Relaxed structures from a DFT study of SiP2 (Pa-3)

They can include metastable forms and reference structures, such as a clean host or a free molecule. Learned potentials proposed many of the starting structures, and made any amorphous part.

A crystal (SiP2), relaxed in rev-vdW-DF2:
{"group": "Pbam", "cell": {"a": 9.814, "b": 14.342, "c": 3.46}, "sites": [["P", "4g", 0.1617, 0.7953, 0], ["P", "4g", 0.2277, 0.048, 0], ["P", "4h", 0.0501, 0.3905, 0.5], ["P", "4h", 0.1091, 0.113, 0.5], ["Si", "4g", 0.0881, 0.6459, 0], ["Si", "4h", 0.1949, 0.2661, 0.5]]}

A crystal (SiP2), relaxed in rev-vdW-DF2:
{"group": "Pa-3", "cell": {"a": 5.742}, "sites": [["P", "8c", 0.1093, 0.1093, 0.1093], ["Si", "4b", 0, 0, 0.5]]}
